Relaxed structures: Si0.125Ge0.875/Si0.28125Ge0.71875 on Si(001)

Each layer is strained to the substrate's lattice, and an alloy is one quasirandom cell.

A superlattice of the two layers (Ge74Si22), relaxed in r2SCAN:
96
Lattice="7.682 0 0 0 7.682 0 0 0 34.3426" pbc="T T T"
Ge 3.81 0.009 0.744
Ge 3.837 3.831 0.685
Ge 0.005 3.851 0.683
Si 0.03 7.672 0.716
Si 1.891 0.004 2.136
Ge 5.793 0.01 2.126
Ge 1.922 3.838 2.144
Ge 5.761 3.829 2.135
Ge 1.938 1.892 3.579
Ge 5.743 1.918 3.603
Ge 1.914 5.791 3.56
Ge 5.767 5.763 3.572
Ge 0.005 1.92 5.027
Si 3.835 1.914 5.01
Ge 0.002 5.763 5.032
Ge 3.838 5.768 5.014
Ge 3.841 0.029 6.445
Ge 3.837 3.813 6.441
Ge 0 0.006 6.482
Ge 0.003 3.836 6.479
Ge 1.931 0.01 7.917
Ge 5.751 0.011 7.917
Ge 1.926 3.833 7.922
Ge 5.756 3.832 7.922
Ge 1.944 1.919 9.389
Ge 5.739 1.915 9.394
Ge 1.921 5.765 9.358
Ge 5.762 5.769 9.363
Ge 0.003 1.891 10.83
Si 3.838 1.921 10.806
Ge 0.004 5.795 10.831
Ge 3.838 5.762 10.807
Ge 3.814 0.029 12.231
Ge 3.842 3.814 12.23
Si 0.024 0.008 12.272
Ge -0.001 3.838 12.251
Si 1.91 0.013 13.652
Ge 5.772 0.009 13.656
Ge 1.924 3.833 13.693
Ge 5.758 3.834 13.697
Ge 1.945 1.881 15.12
Ge 5.734 1.907 15.145
Ge 1.923 5.805 15.082
Ge 5.758 5.776 15.12
Ge 0.004 1.878 16.56
Si 3.834 1.923 16.563
Ge 0.012 5.806 16.558
Ge 3.828 5.758 16.561
Si 3.829 3.817 17.932
Si 0.006 0.005 18.01
Ge 3.835 0.027 18.002
Ge 0.009 3.839 17.953
Si 1.896 0.025 19.393
Si 5.786 0 19.367
Ge 1.949 3.813 19.384
Ge 5.731 3.841 19.357
Si 1.919 1.896 20.787
Ge 5.762 1.891 20.788
Ge 1.899 5.785 20.793
Ge 5.783 5.791 20.797
Ge 0.029 1.913 22.216
Ge 3.811 1.903 22.216
Si 0.004 5.768 22.216
Ge 3.838 5.775 22.226
Ge 0.003 3.872 23.63
Ge 3.838 3.841 23.657
Ge 0.03 7.649 23.665
Ge 3.81 7.677 23.691
Ge 1.911 3.855 25.104
Ge 5.771 3.853 25.1
Si 1.919 7.665 25.104
Ge 5.762 7.669 25.1
Ge 1.917 1.888 26.504
Ge 5.765 1.916 26.529
Ge 1.922 5.791 26.559
Ge 5.761 5.765 26.585
Ge 0.006 1.879 27.97
Ge 3.835 1.936 27.974
Si 3.831 5.747 27.977
Si 0.01 5.796 27.972
Ge 0.01 3.864 29.342
Si 3.831 3.87 29.362
Si 0.006 7.655 29.39
Ge 3.837 7.651 29.402
Si 1.891 0.009 30.782
Ge 1.936 3.831 30.794
Ge 5.746 3.857 30.769
Si 5.793 7.666 30.759
Si 1.914 1.889 32.164
Ge 5.769 1.884 32.168
Ge 1.885 5.795 32.214
Ge 5.8 5.8 32.219
Ge 0.032 1.885 33.61
Ge 3.81 1.897 33.583
Ge 3.839 5.783 33.625
Si 0.006 5.794 33.663
